Relaxed structures from a DFT study of Ta (Im-3m); in tension along [210]

They can include metastable forms, forms that only their symmetry keeps from distorting, and reference structures, such as a clean host or a free molecule. Many lattices were held, and may come from another functional.

The crystal (Ta), relaxed in r2SCAN with its tensile strain held at 1% and its other strains free:
{"group": "C2/m", "cell": {"a": 4.668, "b": 3.288, "c": 3.298, "beta": 134.47}, "sites": [["Ta", "2a", 0, 0, 0]]}

The crystal (Ta), relaxed in r2SCAN with its tensile strain held at 2.5% and its other strains free:
{"group": "C2/m", "cell": {"a": 4.664, "b": 3.268, "c": 3.291, "beta": 133.67}, "sites": [["Ta", "2a", 0, 0, 0]]}

The crystal (Ta), relaxed in r2SCAN with its tensile strain held at 5% and its other strains free:
{"group": "C2/m", "cell": {"a": 4.659, "b": 3.238, "c": 3.282, "beta": 132.35}, "sites": [["Ta", "2a", 0, 0, 0]]}

The crystal (Ta), relaxed in r2SCAN with its tensile strain held at 7.5% and its other strains free:
{"group": "C2/m", "cell": {"a": 4.666, "b": 3.2, "c": 3.279, "beta": 131.15}, "sites": [["Ta", "2a", 0, 0, 0]]}

The crystal (Ta), relaxed in r2SCAN with its tensile strain held at 10% and its other strains free:
{"group": "C2/m", "cell": {"a": 4.709, "b": 3.127, "c": 3.307, "beta": 130.4}, "sites": [["Ta", "2a", 0, 0, 0]]}

The crystal (Ta), relaxed in r2SCAN with its tensile strain held at 12.5% and its other strains free:
{"group": "C2/m", "cell": {"a": 4.755, "b": 3.072, "c": 3.322, "beta": 129.57}, "sites": [["Ta", "2a", 0, 0, 0]]}

The crystal (Ta), relaxed in r2SCAN with its tensile strain held at 15% and its other strains free:
{"group": "C2/m", "cell": {"a": 4.785, "b": 3.045, "c": 3.298, "beta": 128.28}, "sites": [["Ta", "2a", 0, 0, 0]]}

The crystal (Ta), relaxed in r2SCAN with its tensile strain held at 20% and its other strains free:
{"group": "C2/m", "cell": {"a": 4.894, "b": 2.986, "c": 3.195, "beta": 125.56}, "sites": [["Ta", "2a", 0, 0, 0]]}

The crystal (Ta), relaxed in r2SCAN with its tensile strain held at 18.75% and its other strains free:
{"group": "C2/m", "cell": {"a": 4.838, "b": 3.011, "c": 3.234, "beta": 126.18}, "sites": [["Ta", "2a", 0, 0, 0]]}

The crystal (Ta), relaxed in r2SCAN with its tensile strain held at 17.5% and its other strains free:
{"group": "C2/m", "cell": {"a": 4.813, "b": 3.024, "c": 3.259, "beta": 126.88}, "sites": [["Ta", "2a", 0, 0, 0]]}

The crystal (Ta), relaxed in PBEsol with its tensile strain held at 1% and its other strains free:
{"group": "C2/m", "cell": {"a": 4.634, "b": 3.267, "c": 3.277, "beta": 134.47}, "sites": [["Ta", "2a", 0, 0, 0]]}

The crystal (Ta), relaxed in PBEsol with its tensile strain held at 2.5% and its other strains free:
{"group": "C2/m", "cell": {"a": 4.628, "b": 3.247, "c": 3.273, "beta": 133.69}, "sites": [["Ta", "2a", 0, 0, 0]]}

The crystal (Ta), relaxed in PBEsol with its tensile strain held at 5% and its other strains free:
{"group": "C2/m", "cell": {"a": 4.62, "b": 3.217, "c": 3.266, "beta": 132.38}, "sites": [["Ta", "2a", 0, 0, 0]]}

The crystal (Ta), relaxed in PBEsol with its tensile strain held at 7.5% and its other strains free:
{"group": "C2/m", "cell": {"a": 4.617, "b": 3.185, "c": 3.259, "beta": 131.1}, "sites": [["Ta", "2a", 0, 0, 0]]}

The crystal (Ta), relaxed in PBEsol with its tensile strain held at 10% and its other strains free:
{"group": "C2/m", "cell": {"a": 4.64, "b": 3.129, "c": 3.277, "beta": 130.16}, "sites": [["Ta", "2a", 0, 0, 0]]}

The crystal (Ta), relaxed in PBEsol with its tensile strain held at 12.5% and its other strains free:
{"group": "C2/m", "cell": {"a": 4.655, "b": 3.094, "c": 3.276, "beta": 129.0}, "sites": [["Ta", "2a", 0, 0, 0]]}

The crystal (Ta), relaxed in PBEsol with its tensile strain held at 15% and its other strains free:
{"group": "C2/m", "cell": {"a": 4.679, "b": 3.062, "c": 3.265, "beta": 127.81}, "sites": [["Ta", "2a", 0, 0, 0]]}

The crystal (Ta), relaxed in PBEsol with its tensile strain held at 20% and its other strains free:
{"group": "C2/m", "cell": {"a": 4.771, "b": 2.992, "c": 3.196, "beta": 125.21}, "sites": [["Ta", "2a", 0, 0, 0]]}

The crystal (Ta), relaxed in PBEsol with its tensile strain held at 18.75% and its other strains free:
{"group": "C2/m", "cell": {"a": 4.747, "b": 3.007, "c": 3.225, "beta": 125.96}, "sites": [["Ta", "2a", 0, 0, 0]]}

The crystal (Ta), relaxed in PBEsol with its tensile strain held at 17.5% and its other strains free:
{"group": "C2/m", "cell": {"a": 4.721, "b": 3.024, "c": 3.243, "beta": 126.59}, "sites": [["Ta", "2a", 0, 0, 0]]}

The crystal (Ta), relaxed in RPBE with its tensile strain held at 1% and its other strains free:
{"group": "C2/m", "cell": {"a": 4.717, "b": 3.322, "c": 3.333, "beta": 134.47}, "sites": [["Ta", "2a", 0, 0, 0]]}

The crystal (Ta), relaxed in RPBE with its tensile strain held at 2.5% and its other strains free:
{"group": "C2/m", "cell": {"a": 4.715, "b": 3.301, "c": 3.326, "beta": 133.69}, "sites": [["Ta", "2a", 0, 0, 0]]}

The crystal (Ta), relaxed in RPBE with its tensile strain held at 5% and its other strains free:
{"group": "C2/m", "cell": {"a": 4.713, "b": 3.27, "c": 3.315, "beta": 132.38}, "sites": [["Ta", "2a", 0, 0, 0]]}

The crystal (Ta), relaxed in RPBE with its tensile strain held at 7.5% and its other strains free:
{"group": "C2/m", "cell": {"a": 4.722, "b": 3.231, "c": 3.31, "beta": 131.15}, "sites": [["Ta", "2a", 0, 0, 0]]}

The crystal (Ta), relaxed in RPBE with its tensile strain held at 10% and its other strains free:
{"group": "C2/m", "cell": {"a": 4.758, "b": 3.168, "c": 3.329, "beta": 130.29}, "sites": [["Ta", "2a", 0, 0, 0]]}

The crystal (Ta), relaxed in RPBE with its tensile strain held at 12.5% and its other strains free:
{"group": "C2/m", "cell": {"a": 4.803, "b": 3.109, "c": 3.347, "beta": 129.46}, "sites": [["Ta", "2a", 0, 0, 0]]}

The crystal (Ta), relaxed in RPBE with its tensile strain held at 15% and its other strains free:
{"group": "C2/m", "cell": {"a": 4.834, "b": 3.079, "c": 3.326, "beta": 128.22}, "sites": [["Ta", "2a", 0, 0, 0]]}

The crystal (Ta), relaxed in RPBE with its tensile strain held at 20% and its other strains free:
{"group": "C2/m", "cell": {"a": 4.946, "b": 3.012, "c": 3.225, "beta": 125.53}, "sites": [["Ta", "2a", 0, 0, 0]]}

The crystal (Ta), relaxed in RPBE with its tensile strain held at 18.75% and its other strains free:
{"group": "C2/m", "cell": {"a": 4.892, "b": 3.038, "c": 3.263, "beta": 126.16}, "sites": [["Ta", "2a", 0, 0, 0]]}

The crystal (Ta), relaxed in RPBE with its tensile strain held at 17.5% and its other strains free:
{"group": "C2/m", "cell": {"a": 4.867, "b": 3.052, "c": 3.289, "beta": 126.86}, "sites": [["Ta", "2a", 0, 0, 0]]}
